Relaxed point defects in Hg2MoSeO6 (Pbcm)

Each is one defect in a periodic cell, named by the atoms that it adds and removes. Nearby atoms may have rearranged, and its site needn't be the most stable one. Unless it was free, the lattice is the bulk crystal's, which may come from another functional.

One interstitial N atom (Hg16Mo8NO48Se8, charge +3), loosely relaxed in r2SCAN:
81
Lattice="-6.5494 0 7.1835 6.5494 0 7.1835 0 13.422 0" pbc="T T T"
O -0.366 4.567 0.424
Hg -0.289 6.879 1.723
Hg 0.342 0.365 1.85
O -1.758 13.054 2.105
O -0.43 4.641 3.229
O 0.66 11.445 3.358
Mo 1.992 10.392 3.497
Mo -1.506 3.357 3.598
O -0.417 2.08 3.971
O 3.109 8.673 4.016
O -3.213 2.009 4.076
O 3.341 2.037 4.082
O -3.543 8.565 4.087
O -0.209 8.568 4.097
N 0.599 9.212 4.771
O 4.578 6.984 5.321
Se 4.25 8.663 5.325
O -4.666 0.333 5.384
O 1.842 0.424 5.392
Se -4.301 2.044 5.384
Se 2.245 2.123 5.391
O -1.947 3.982 5.402
O 4.699 3.966 5.398
Hg -3.951 5.584 5.409
Hg 2.588 5.75 5.38
O -4.855 10.594 5.36
O 2.438 10.867 5.384
Hg -2.711 12.625 5.372
Hg 3.891 12.879 5.375
Hg -0.241 13.21 5.38
Hg 0.037 6.169 5.477
Se -2.539 8.611 5.477
O -2.068 6.959 5.563
O 0.57 9.093 6.036
O -3.24 2.018 6.717
O 3.304 2.056 6.726
O 3.198 8.692 6.691
O -0.447 2.04 6.816
O -3.7 8.566 6.755
O 6.103 2.004 6.853
Mo -5.209 10.053 7.146
Mo -1.52 3.327 7.194
Mo 5.068 3.335 7.185
Mo 1.999 10.365 7.191
O 0.637 11.362 7.394
O -3.274 11.276 7.52
O -0.428 4.593 7.584
O 3.376 4.747 7.633
O -6.085 11.446 7.64
O -3.219 4.713 7.688
O 3.417 11.471 7.767
Se -2.062 11.395 8.673
O -1.747 13.059 8.656
Hg -2.759 7.484 8.82
O 1.923 9.456 8.817
Hg 0.354 0.34 8.916
Hg -0.274 6.919 8.935
Hg -3.748 1.059 8.959
Hg 2.806 1.06 9.031
O -1.978 2.7 8.99
O 4.579 2.711 8.998
Se -4.28 4.648 9.031
Se 2.285 4.647 8.95
O -4.735 6.33 9.014
O 1.812 6.324 8.96
Hg 3.796 7.499 9.026
O -4.687 9.533 9.079
Se 4.468 11.393 9.238
O -3.075 11.446 10.186
O 3.33 4.718 10.306
O 0.446 11.316 10.259
O -0.416 4.624 10.352
O -3.203 4.738 10.358
O 3.266 11.264 10.406
Mo 1.417 9.988 10.733
Mo -1.478 3.348 10.787
O 0.267 8.756 10.964
O -0.394 2.057 11.113
Hg 0.13 6.276 12.545
Hg -0.156 13.125 12.546
O 0.112 8.894 14.135

One interstitial N atom (Hg16Mo8NO48Se8, atomic moments summing to 0.8 μB), loosely relaxed in r2SCAN:
81
Lattice="-6.5494 0 7.1835 6.5494 0 7.1835 0 13.422 0" pbc="T T T"
O -0.339 4.578 0.403
Hg -0.368 6.884 1.477
Hg 0.318 0.311 1.799
O 0.495 11.561 3.227
O -0.473 4.723 3.257
Mo 1.685 10.357 3.549
Mo -1.48 3.383 3.618
O -0.284 8.094 3.879
N 0.46 9.052 3.892
O -0.331 2.169 4.011
O 3.197 8.801 3.968
O -3.123 1.95 4.067
O 3.371 2.036 4.1
O -3.39 8.502 4.097
O 4.672 7.091 5.241
O -4.69 0.341 5.339
Se 4.28 8.783 5.298
O -4.577 10.635 5.343
Hg -2.707 12.429 5.339
O 1.846 0.423 5.435
Se -4.228 2.006 5.373
Se 2.302 2.082 5.44
O -1.959 3.96 5.428
O 4.666 3.986 5.422
Hg -3.889 5.664 5.445
Hg 2.723 5.839 5.411
O 2.117 10.869 5.428
Hg -0.275 13.241 5.397
Se -2.384 8.597 5.474
Hg 3.845 12.486 5.472
Hg 0.179 6.234 5.636
O -1.948 6.927 5.661
O 3.211 8.717 6.622
O -3.184 1.944 6.726
O 0.467 8.894 6.685
O 3.383 2.008 6.768
O 6.147 2.04 6.817
O -3.519 8.619 6.757
O -0.411 2.079 6.867
Mo -1.538 3.323 7.224
Mo 5.087 3.333 7.206
Mo -5.104 10.09 7.17
Mo 1.562 10.122 7.154
O -3.268 11.441 7.542
O -6.072 11.478 7.497
O -0.487 4.632 7.608
O 0.494 11.401 7.565
O -3.271 4.661 7.678
O 3.395 4.727 7.684
O 3.302 11.413 7.708
Hg -2.798 7.651 8.924
Hg 3.752 7.658 8.899
O 1.968 9.414 8.938
O -4.618 9.555 8.901
Se -2.195 11.435 8.856
O -1.765 13.105 8.854
Hg 0.343 0.289 8.958
Hg 2.821 0.912 9.03
Hg -3.761 0.996 9.032
O -1.971 2.724 9.023
O 4.667 2.734 9.014
Se 2.275 4.644 8.979
Se -4.306 4.685 9.045
O 1.798 6.31 8.982
O -4.763 6.355 8.976
Hg -0.302 6.987 9.015
Se 4.386 11.359 9.017
O 4.767 13.054 9.067
O -3.269 11.541 10.214
O -3.195 4.785 10.343
O -0.43 4.662 10.392
O 3.295 4.676 10.352
O 0.48 11.318 10.351
O 3.322 11.295 10.357
Mo -1.487 3.374 10.81
Mo 1.525 10.023 10.756
O 0.407 8.767 11.106
O -0.373 2.117 11.154
Hg 0.222 6.445 12.516
Hg -0.257 13.187 12.528
O 0.262 8.9 13.968

One interstitial N atom (Hg16Mo8NO48Se8, charge +2, atomic moments summing to 0.9 μB), loosely relaxed in r2SCAN:
81
Lattice="-6.5494 0 7.1835 6.5494 0 7.1835 0 13.422 0" pbc="T T T"
O -0.368 4.569 0.42
Hg -0.322 6.892 1.698
Hg 0.343 0.333 1.834
O -1.756 13.055 2.059
O -0.441 4.654 3.234
O 0.621 11.445 3.333
Mo 1.994 10.461 3.526
Mo -1.505 3.361 3.599
O -0.397 2.103 3.973
O -0.244 8.527 4.04
O 3.151 8.721 4.005
O -3.19 1.994 4.078
O 3.34 2.04 4.084
O -3.504 8.546 4.096
N 0.593 9.168 4.695
O 4.597 7 5.315
Se 4.27 8.684 5.324
O -4.652 0.319 5.384
O 1.839 0.432 5.401
Se -4.281 2.022 5.387
Se 2.248 2.125 5.395
O -1.942 3.976 5.407
O 4.693 3.968 5.402
Hg -3.946 5.607 5.423
Hg 2.615 5.772 5.39
O -4.793 10.567 5.371
O 2.38 10.891 5.36
Hg -2.712 12.518 5.36
Hg 3.898 12.877 5.415
Hg -0.267 13.234 5.375
Hg 0.045 6.18 5.485
Se -2.515 8.601 5.489
O -2.049 6.941 5.584
O 0.56 9.057 5.97
O -3.225 2.006 6.724
O 3.308 2.057 6.731
O 3.187 8.706 6.667
O 6.103 2.011 6.85
O -0.431 2.061 6.824
O -3.668 8.551 6.769
Mo -1.523 3.33 7.203
Mo 5.065 3.335 7.191
Mo -5.192 10.041 7.183
Mo 1.951 10.352 7.173
O 0.561 11.29 7.413
O -3.275 11.324 7.494
O -0.44 4.606 7.588
O 3.378 4.745 7.642
O -6.104 11.44 7.604
O -3.223 4.71 7.687
O 3.398 11.472 7.767
O -1.722 13.074 8.631
Se -2.071 11.405 8.67
Hg 0.364 0.314 8.91
Hg -2.787 7.564 8.87
O 1.942 9.424 8.895
Hg -3.735 1.021 8.957
Hg 2.82 1.024 9.046
O -1.975 2.705 8.994
O 4.586 2.714 9.001
Se 2.282 4.647 8.958
Se -4.284 4.657 9.032
O -4.751 6.331 9.016
O 1.795 6.313 8.963
Hg -0.301 6.935 8.965
Hg 3.761 7.573 9.001
O -4.671 9.538 9.049
Se 4.427 11.387 9.217
O -3.064 11.505 10.151
O 3.324 4.712 10.316
O 0.426 11.292 10.297
O -0.417 4.627 10.363
O -3.2 4.745 10.356
O 3.252 11.321 10.427
Mo 1.423 9.963 10.724
Mo -1.483 3.35 10.789
O 0.281 8.727 11.03
O -0.398 2.065 11.12
Hg 0.15 6.308 12.549
Hg -0.14 13.087 12.546
O 0.143 8.869 14.113

One interstitial N atom (Hg16Mo8NO48Se8, charge +3), loosely relaxed in HSE06:
81
Lattice="-6.5494 0 7.1835 6.5494 0 7.1835 0 13.422 0" pbc="T T T"
Hg -0.287 6.873 1.725
Hg 0.327 0.371 1.843
O -1.769 13.052 2.06
O -0.475 4.623 3.234
O 0.718 11.428 3.381
Mo 2.035 10.391 3.502
Mo -1.541 3.357 3.599
O -0.457 2.107 3.969
O 3.144 8.679 4.033
O -3.236 2.009 4.077
O 3.317 2.033 4.087
O -3.505 8.591 4.091
O -0.162 8.577 4.107
N 0.64 9.208 4.763
O 4.575 6.981 5.333
Se 4.259 8.651 5.34
O -4.659 0.333 5.376
O 1.839 0.434 5.394
Se -4.307 2.031 5.384
Se 2.239 2.118 5.391
O -1.981 3.968 5.403
O 4.66 3.95 5.398
Hg -3.953 5.592 5.407
Hg 2.589 5.744 5.385
O -4.833 10.589 5.36
O 2.47 10.853 5.392
Hg -2.705 12.625 5.363
Hg 3.886 12.877 5.39
Hg -0.242 13.224 5.375
Hg 0.031 6.141 5.478
O -2.068 6.964 5.543
Se -2.511 8.609 5.47
O 0.619 9.096 6.02
O -3.261 2.013 6.711
O 3.284 2.055 6.72
O 3.214 8.679 6.691
O -0.488 2.062 6.822
O -3.642 8.595 6.758
O 6.063 2.029 6.862
Mo -5.159 10.067 7.142
Mo -1.553 3.327 7.194
Mo 5.032 3.335 7.185
Mo 2.016 10.345 7.184
O 0.674 11.33 7.385
O -3.251 11.288 7.539
O -0.467 4.571 7.577
O 6.138 4.55 7.6
O 3.345 4.737 7.643
O -6.036 11.428 7.646
O -3.244 4.711 7.688
O 3.429 11.45 7.757
Se -2.056 11.418 8.691
O -1.749 13.068 8.676
Hg -2.757 7.453 8.82
O 1.945 9.471 8.802
Hg 0.343 0.361 8.913
Hg -0.27 6.915 8.944
Hg -3.768 1.094 8.961
Hg 2.794 1.088 9.027
O -2.014 2.713 8.986
O 4.544 2.725 9
Se -4.293 4.649 9.022
Se 2.272 4.649 8.957
O -4.735 6.322 9.004
O 1.811 6.316 8.965
Hg 3.793 7.476 9.021
O -4.653 9.552 9.104
Se 4.459 11.403 9.209
O -3.051 11.447 10.186
O -3.238 4.727 10.35
O 3.301 4.716 10.307
O 0.484 11.3 10.265
O -0.461 4.601 10.36
O 3.281 11.268 10.384
Mo 1.452 9.998 10.736
Mo -1.517 3.345 10.787
O 0.322 8.773 10.946
O -0.439 2.079 11.109
Hg 0.119 6.249 12.545
Hg -0.155 13.142 12.554
O 0.186 8.912 14.15

One interstitial N atom (Hg16Mo8NO48Se8, charge +2, atomic moments summing to 0.9 μB), loosely relaxed in HSE06:
81
Lattice="-6.5494 0 7.1835 6.5494 0 7.1835 0 13.422 0" pbc="T T T"
Hg -0.344 6.881 1.69
Hg 0.324 0.326 1.824
O -1.771 13.042 2.007
O -0.49 4.654 3.243
O 0.693 11.462 3.342
Mo 2.037 10.468 3.504
Mo -1.538 3.37 3.602
O -0.436 2.135 3.975
O -0.182 8.542 4.021
O 3.206 8.734 3.993
O -3.209 1.992 4.078
O 3.311 2.033 4.089
O -3.459 8.577 4.136
N 0.633 9.174 4.667
O 4.595 6.998 5.31
Se 4.276 8.671 5.328
O 2.438 10.888 5.317
Hg -2.71 12.516 5.315
O -4.654 0.314 5.365
O 1.836 0.435 5.422
Se -4.284 2.001 5.382
Se 2.248 2.109 5.404
O -1.985 3.963 5.408
O 4.646 3.954 5.403
Hg -3.928 5.621 5.42
Hg 2.615 5.765 5.397
O -4.771 10.573 5.377
Hg -0.266 13.246 5.389
Hg 0.056 6.151 5.498
Se -2.473 8.608 5.51
Hg 3.894 12.854 5.472
O -2.03 6.957 5.594
O 0.604 9.027 5.922
O 3.19 8.681 6.644
O -3.248 1.997 6.715
O 3.296 2.048 6.731
O -0.474 2.086 6.833
O -3.6 8.59 6.799
O 6.064 2.041 6.862
O -6.332 8.907 6.957
Mo -5.135 10.076 7.137
Mo -1.561 3.334 7.203
Mo 5.031 3.344 7.192
Mo 1.945 10.297 7.15
O 0.564 11.209 7.383
O -3.233 11.321 7.513
O -0.491 4.592 7.587
O 6.141 4.56 7.596
O -6.035 11.436 7.624
O -3.265 4.707 7.685
O 3.349 4.738 7.651
O 3.401 11.43 7.762
O -1.714 13.09 8.641
Se -2.052 11.44 8.682
Hg 0.37 0.341 8.913
Hg -2.782 7.515 8.885
O 1.975 9.388 8.934
Hg 2.829 1.036 9.045
Hg -3.767 1.069 8.957
O -2.021 2.718 8.991
O 4.558 2.733 9.006
Se -4.307 4.668 9.025
Se 2.271 4.657 8.964
O -4.765 6.331 9.005
O 1.793 6.31 8.967
Hg -0.287 6.942 8.978
Hg 3.751 7.59 9.007
O -4.624 9.573 9.104
Se 4.405 11.386 9.189
O -3.059 11.531 10.143
O -3.243 4.738 10.347
O 3.292 4.709 10.32
O 0.454 11.248 10.31
O -0.469 4.603 10.371
O 3.257 11.333 10.414
Mo 1.458 9.938 10.693
Mo -1.528 3.348 10.792
O -0.45 2.083 11.116
O 0.331 8.727 11.061
Hg 0.14 6.293 12.532
Hg -0.153 13.103 12.555

One interstitial N atom (Hg16Mo8NO48Se8, charge +1, atomic moments summing to 1.6 μB), loosely relaxed in HSE06:
81
Lattice="-6.5494 0 7.1835 6.5494 0 7.1835 0 13.422 0" pbc="T T T"
Hg -0.399 6.793 1.452
Hg 0.284 0.342 1.777
O 0.65 11.606 3.217
O -0.495 4.692 3.253
Mo 1.848 10.455 3.531
Mo -1.504 3.383 3.619
O -0.017 8.035 3.773
N 0.511 9.077 3.895
O -0.378 2.174 4.001
O 3.25 8.809 4
O -3.15 1.959 4.08
O 3.267 2.061 4.106
O -3.368 8.565 4.101
O -4.695 0.338 5.315
Se -4.273 2.006 5.349
O 4.668 7.074 5.291
Se 4.31 8.757 5.331
Hg -2.723 12.472 5.284
O -1.97 3.954 5.427
O 4.611 3.962 5.424
Hg -3.866 5.686 5.439
Hg 2.726 5.807 5.422
Se -2.342 8.623 5.449
O -4.591 10.64 5.36
O 2.099 10.819 5.379
Hg -0.291 13.216 5.409
O 1.818 0.417 5.463
Se 2.243 2.083 5.456
O -1.916 6.964 5.571
Hg 3.831 12.657 5.609
Hg 0.187 6.167 5.664
O 3.248 8.745 6.646
O 0.518 8.89 6.643
O -3.275 1.99 6.714
O 3.332 2.008 6.756
O 6.075 2.038 6.821
O -3.415 8.677 6.765
O -0.518 2.04 6.869
O -6.17 8.885 6.86
Mo -1.58 3.315 7.219
Mo 5.04 3.324 7.202
Mo -5.044 10.105 7.162
Mo 1.588 10.085 7.167
O -6.044 11.427 7.522
O 0.523 11.351 7.532
O 6.171 4.541 7.571
O -0.486 4.556 7.611
O -3.255 11.454 7.568
O -3.253 4.701 7.673
O 3.371 4.717 7.696
O 3.285 11.434 7.693
Se -2.131 11.467 8.809
O -1.754 13.118 8.833
O -4.772 6.342 8.949
Hg 3.739 7.629 8.937
O 1.962 9.419 8.939
Hg 0.348 0.328 8.951
Hg -3.793 1.045 8.999
O -2.048 2.733 9.016
O 4.623 2.737 9.014
Se 2.274 4.639 8.993
Se -4.297 4.693 9.018
O 1.79 6.289 8.995
Hg -0.311 6.933 9.015
Hg -2.797 7.621 8.951
O -4.558 9.603 8.988
Se 4.345 11.388 9.013
Hg 2.819 0.983 9.06
O 4.745 13.056 9.066
O -3.16 11.524 10.226
O -3.227 4.792 10.334
O 3.278 11.33 10.333
O -0.475 4.599 10.408
O 3.289 4.679 10.352
O 0.468 11.278 10.367
Mo -1.556 3.356 10.81
Mo 1.526 10.019 10.759
O -0.491 2.084 11.143
O 0.442 8.77 11.119
Hg 0.224 6.394 12.497
Hg -0.234 13.149 12.524

One interstitial N atom (Hg16Mo8NO48Se8, atomic moments summing to 0.7 μB), loosely relaxed in HSE06:
81
Lattice="-6.5494 0 7.1835 6.5494 0 7.1835 0 13.422 0" pbc="T T T"
Hg -0.376 6.863 1.489
Hg 0.319 0.312 1.797
O 0.561 11.55 3.235
O -0.528 4.709 3.268
Mo 1.728 10.353 3.546
Mo -1.525 3.385 3.617
O -0.202 8.117 3.864
N 0.515 9.066 3.881
O -0.384 2.191 3.999
O 3.22 8.783 3.991
O -3.156 1.954 4.074
O 3.342 2.027 4.1
O -3.357 8.521 4.09
O -4.695 0.344 5.343
O 4.674 7.083 5.267
Se 4.287 8.763 5.314
O -4.539 10.625 5.344
Hg -2.713 12.419 5.346
O 1.834 0.429 5.429
Se -4.245 1.997 5.374
Se 2.287 2.073 5.433
O -2.003 3.95 5.426
O 4.618 3.967 5.422
Hg -3.883 5.671 5.445
Hg 2.721 5.824 5.414
O 2.158 10.859 5.431
Hg -0.278 13.239 5.393
Se -2.359 8.598 5.456
Hg 3.844 12.478 5.481
Hg 0.187 6.211 5.624
O -1.929 6.939 5.62
O 3.232 8.714 6.632
O -3.215 1.949 6.721
O -3.468 8.623 6.741
O 0.512 8.925 6.691
O 3.346 2.009 6.759
O 6.092 2.056 6.829
O -0.462 2.101 6.86
Mo -1.572 3.328 7.219
Mo 5.043 3.332 7.205
Mo -5.058 10.083 7.173
Mo 1.599 10.131 7.156
O -6.023 11.448 7.493
O -0.527 4.615 7.597
O 6.158 4.558 7.583
O -3.24 11.446 7.556
O 0.541 11.394 7.562
O -3.296 4.664 7.678
O 3.361 4.727 7.688
O 3.332 11.421 7.714
Hg -2.804 7.661 8.928
Hg 3.737 7.662 8.9
O 2.001 9.437 8.941
O -4.569 9.548 8.899
Se -2.171 11.444 8.856
O -1.757 13.103 8.87
Hg 0.347 0.289 8.96
Hg 2.823 0.929 9.032
Hg -3.759 1 9.021
O -2.005 2.738 9.017
O 4.618 2.748 9.013
Se -4.321 4.687 9.034
Se 2.255 4.658 8.977
O -4.769 6.344 8.969
O 1.78 6.31 8.978
Hg -0.324 6.981 9.005
Se 4.392 11.381 9.026
O 4.77 13.061 9.076
O -3.214 11.511 10.218
O 3.26 4.679 10.343
O -3.238 4.771 10.339
O -0.487 4.645 10.401
O 0.513 11.3 10.367
O 3.336 11.311 10.351
Mo -1.529 3.371 10.81
Mo 1.555 10.026 10.759
O 0.452 8.782 11.099
O -0.424 2.136 11.151
Hg 0.232 6.444 12.514
Hg -0.254 13.184 12.545
O 0.325 8.909 13.971

One interstitial N atom (Hg16Mo8NO48Se8, charge -1), loosely relaxed in HSE06:
81
Lattice="-6.5494 0 7.1835 6.5494 0 7.1835 0 13.422 0" pbc="T T T"
Hg -0.341 6.92 1.586
Hg 0.375 0.199 1.842
O -0.502 4.686 3.26
O 0.468 11.648 3.257
Mo -1.515 3.371 3.607
Mo 1.588 10.316 3.57
N 0.459 9.084 3.897
O -3.168 1.956 4.045
O -0.389 2.168 3.999
O -0.326 8.135 3.95
O 3.285 8.851 3.951
O 3.356 2.03 4.109
O -3.377 8.492 4.131
O 4.686 7.102 5.237
O -4.701 0.344 5.336
Se 4.29 8.783 5.306
O -4.522 10.626 5.344
Hg -0.248 13.153 5.32
O 1.85 0.417 5.435
Se -4.239 1.992 5.362
Se 2.291 2.064 5.433
O -1.989 3.946 5.414
O 4.634 3.976 5.414
Hg -3.875 5.699 5.443
Hg 2.737 5.82 5.435
Hg -2.704 12.406 5.4
Hg 3.827 12.422 5.421
Hg 0.208 6.299 5.529
Se -2.347 8.605 5.471
O 2.099 10.837 5.451
O -1.937 6.944 5.69
O 3.195 8.678 6.595
O -3.187 1.939 6.691
O 3.341 2.026 6.768
O 6.1 2.063 6.802
O -3.457 8.651 6.777
O 0.486 8.877 6.764
O -0.436 2.116 6.856
Mo -1.552 3.338 7.204
Mo 5.061 3.337 7.203
Mo -5.065 10.076 7.181
Mo 1.583 10.103 7.162
O -6.049 11.445 7.452
O -0.517 4.625 7.591
O 6.175 4.56 7.581
O 0.53 11.359 7.597
O -3.273 11.451 7.572
O -3.299 4.654 7.666
O 3.391 4.747 7.691
O 3.339 11.375 7.706
Hg 0.339 0.269 8.927
Hg -2.787 7.692 8.95
Hg 3.76 7.706 8.896
O -4.644 9.554 8.909
Se -2.236 11.47 8.909
O -1.761 13.117 8.854
Hg 2.832 0.854 9.009
Hg -3.768 1.062 8.994
O -1.991 2.742 9.008
O 4.635 2.752 9.004
Se -4.311 4.691 9.031
Se 2.279 4.671 8.975
O 1.801 6.317 8.981
O -4.749 6.352 8.974
Hg -0.308 6.985 8.989
O 2.027 9.412 8.954
Se 4.416 11.346 9.013
O 4.778 13.032 9.032
O -3.314 11.61 10.209
O 3.28 4.686 10.345
O -3.218 4.766 10.326
O 3.374 11.278 10.349
O -0.465 4.635 10.394
O 0.555 11.312 10.364
Mo -1.517 3.37 10.804
Mo 1.578 10.025 10.767
O -0.418 2.129 11.145
O 0.451 8.798 11.099
Hg 0.23 6.466 12.524
Hg -0.272 13.174 12.556
O 0.333 8.893 13.947

One interstitial N atom (Hg16Mo8NO48Se8, charge -3), loosely relaxed in HSE06:
81
Lattice="-6.5494 0 7.1835 6.5494 0 7.1835 0 13.422 0" pbc="T T T"
Hg 0.048 0.815 1.802
Hg -0.138 6.971 1.799
O 0.533 11.5 3.236
O -0.598 4.614 3.273
Mo -1.803 3.466 3.59
Mo 1.426 10.114 3.592
O -0.885 2.095 4.009
O 0.223 8.989 4.02
O 2.953 8.535 4.098
O -3.154 8.77 4.091
O -3.61 2.433 4.283
O 2.052 0.288 4.83
Se 2.488 1.911 5.035
Hg 2.602 5.528 5.121
Se 4.224 8.707 5.199
Hg -2.74 12.353 5.195
Hg 0.26 6.508 5.284
O 4.68 7.064 5.275
Hg 3.893 12.432 5.284
O 4.293 4.036 5.387
O -2.123 4.224 5.44
O -4.514 10.671 5.356
O 1.952 10.651 5.401
Hg -3.884 5.703 5.575
O -1.837 7.113 5.551
Se -2.309 8.753 5.557
O -4.696 0.517 5.678
Hg -0.42 13.332 5.75
Se -4.171 2.132 5.887
O -2.674 1.833 6.618
O 3.067 1.96 6.621
O -0.088 2.8 6.575
O -3.548 8.596 6.706
O 3.437 8.821 6.696
O 5.763 2.161 6.834
O 0.655 8.606 6.795
Mo 4.679 3.425 7.175
Mo -1.444 3.596 7.165
Mo 1.64 9.947 7.158
Mo -5.034 10.131 7.189
O 5.755 4.688 7.532
O -5.856 11.582 7.524
O 2.956 4.697 7.641
O -0.798 5.095 7.633
O 3.278 11.541 7.56
O -3.517 4.127 7.689
O 0.473 11.05 7.671
O -3.136 11.171 7.72
Hg 0.976 0.308 7.882
N -4.785 1.952 8.79
Se 4.412 11.501 8.824
O 2.166 9.39 8.945
O 4.797 13.17 8.943
Hg -3.192 0.685 8.972
O -1.458 2.822 8.959
O 4.335 2.888 9.025
Se -4.622 3.805 8.958
Se 2.026 4.872 9.045
O -4.791 6.202 9.005
O 1.713 6.542 8.966
Hg -2.984 7.181 9.015
Hg -0.422 7.363 9.008
Hg 3.92 7.645 8.967
O -4.833 9.505 8.984
Se -2.125 11.127 9.065
O -1.635 12.756 9.119
Hg 2.268 0.794 10.045
O 3.378 11.373 10.158
O -3.572 3.996 10.282
O 3.199 4.936 10.277
O -3.225 11.166 10.375
O 0.631 11.27 10.357
O -0.925 5.02 10.533
Mo -1.452 3.408 10.741
Mo 1.693 10.025 10.74
O 0.613 8.745 11.069
O -2.583 1.766 11.336
O -0.063 2.641 11.321
Hg 0.213 6.47 12.626
Hg -0.21 13.216 12.621
O 0.262 9.078 13.93

One interstitial N atom (Hg16Mo8NO48Se8, charge -2, atomic moments summing to 0.8 μB), loosely relaxed in HSE06:
81
Lattice="-6.5494 0 7.1835 6.5494 0 7.1835 0 13.422 0" pbc="T T T"
Hg -0.032 7.082 1.649
Hg 0.169 0.697 2.076
O -0.555 4.713 3.216
O 0.369 11.319 3.203
Mo 1.449 10.066 3.56
Mo -1.685 3.535 3.66
O 0.391 8.793 3.948
O -0.682 2.196 3.987
O -3.267 8.715 4.002
O 3.174 8.75 3.975
O -3.461 2.229 4.079
O 3.727 1.73 4.25
Se 2.356 2 5.206
O 4.667 7.097 5.236
Hg -0.249 13.209 5.247
O 1.879 0.342 5.314
Hg 2.7 5.624 5.259
Hg 0.262 6.466 5.302
Se 4.223 8.75 5.308
O -4.476 10.736 5.324
Hg -2.693 12.4 5.316
O 4.487 4.049 5.399
O -1.966 4.06 5.449
Se -2.296 8.724 5.397
O 1.901 10.673 5.351
Hg 3.87 12.466 5.371
O -4.65 0.375 5.489
O -1.857 7.073 5.473
Se -4.145 2.02 5.617
Hg -3.99 5.772 6.129
O -2.754 1.73 6.538
O 3.034 2.206 6.739
O -0.169 2.27 6.689
O -3.427 8.686 6.66
O 3.196 8.691 6.651
O 5.799 2.033 6.825
O 0.46 8.756 6.791
Mo 1.507 10.05 7.145
Mo -1.351 3.38 7.192
Mo 4.875 3.401 7.2
Mo -5.003 10.137 7.151
O -0.449 4.779 7.524
O 0.396 11.279 7.534
O -5.901 11.54 7.471
O 6.057 4.545 7.561
O -3.161 11.328 7.642
O 3.169 11.417 7.551
O -3.28 4.204 7.667
O 3.286 4.871 7.674
O -4.646 6.448 8.578
N -4.742 2.194 8.809
O 4.61 13.116 8.825
O 1.948 9.495 8.942
O -4.697 9.551 8.937
Se 4.256 11.465 8.867
Hg 0.448 0.111 9.003
Hg -3.254 0.804 8.953
Hg 2.767 1.156 9.02
O -1.507 2.73 8.999
O 4.391 2.829 9.005
Se -4.453 3.9 8.972
Se 2.227 4.848 9.004
O 1.849 6.522 8.99
Hg -0.254 7.199 9.013
Hg -2.817 7.284 8.987
Hg 4.002 7.561 9.022
Se -2.249 11.212 9.047
O -1.672 12.848 9.04
O 3.223 11.445 10.222
O -3.356 4.17 10.297
O 3.26 4.883 10.335
O -3.382 11.456 10.28
O 0.458 11.311 10.396
O -0.553 4.818 10.495
Mo 1.585 10.082 10.738
Mo -1.427 3.394 10.806
O 0.537 8.806 11.15
O -0.226 2.317 11.322
Hg 0.241 6.508 12.501
Hg -0.212 13.196 12.659
O 0.338 9.03 13.915

One interstitial Li atom (Hg16LiMo8O48Se8, charge +1), loosely relaxed in r2SCAN:
81
Lattice="-6.5494 0 7.1835 6.5494 0 7.1835 0 13.422 0" pbc="T T T"
O -0.313 4.598 0.472
Hg 0.265 0.096 1.585
Hg -0.243 7.019 1.77
O 0.334 11.246 3.136
O -0.401 4.679 3.297
Mo 1.528 10.069 3.516
Mo -1.433 3.369 3.691
O 0.562 8.688 3.834
O -3.397 8.678 3.969
O 3.361 8.866 3.991
O -0.303 2.147 4.109
O -3.078 1.921 4.167
O 3.33 2.066 4.206
Hg -2.73 12.422 5
Se -2.244 8.772 5.237
Hg -0.266 13.136 5.243
O -4.719 0.334 5.334
O -1.829 7.09 5.291
O -4.595 10.701 5.285
O 1.884 10.696 5.317
Se -4.292 2.016 5.384
Hg -3.794 5.808 5.419
Hg 0.279 6.448 5.412
O 4.714 7.086 5.383
Se 4.268 8.763 5.432
Hg 3.806 12.432 5.378
O 1.821 0.375 5.487
O -1.929 3.981 5.487
O 4.658 3.999 5.493
Hg 2.753 5.783 5.532
Se 2.273 2.043 5.587
O 3.055 8.61 6.639
O -3.218 8.839 6.643
O 0.274 8.843 6.691
O 3.407 1.941 6.836
O -3.389 2.013 6.829
O -6.013 8.803 6.799
O 6.171 2.051 6.858
O -0.737 1.871 6.965
Mo -4.965 10.119 7.091
Mo 1.402 10.062 7.106
Li -2.243 0.555 7.276
Mo -1.538 3.389 7.291
Mo 5.13 3.352 7.281
O 3.185 11.319 7.519
O -6.093 11.366 7.486
O 0.387 11.387 7.504
O -0.243 4.454 7.595
O -3.329 11.634 7.558
O 3.411 4.685 7.733
O -3.082 4.809 7.725
O 4.697 12.967 8.825
Hg 3.813 7.597 8.885
Hg -2.678 7.775 8.924
O 1.813 9.41 8.901
O -4.442 9.541 8.903
Se 4.235 11.306 8.858
O 1.863 6.308 9.02
O -4.666 6.418 9.004
Hg -0.249 6.934 8.954
Se -2.355 11.495 8.954
O -1.794 13.144 8.954
Hg 0.368 0.217 9.102
Hg 2.801 0.985 9.091
O 4.696 2.719 9.079
O -2.006 2.843 9.099
Se 2.316 4.635 9.056
Se -4.189 4.764 9.059
Hg -4.086 1.083 9.588
O 3.123 11.41 10.167
O -3.472 11.651 10.25
O 3.362 4.683 10.403
O -3.15 4.838 10.413
O 0.344 11.295 10.357
O -0.354 4.689 10.477
Mo 1.429 10.007 10.698
Mo -1.467 3.443 10.865
O -0.424 2.122 11.192
O 0.356 8.753 11.15
Hg -0.288 13.163 12.507
Hg 0.275 6.457 12.611
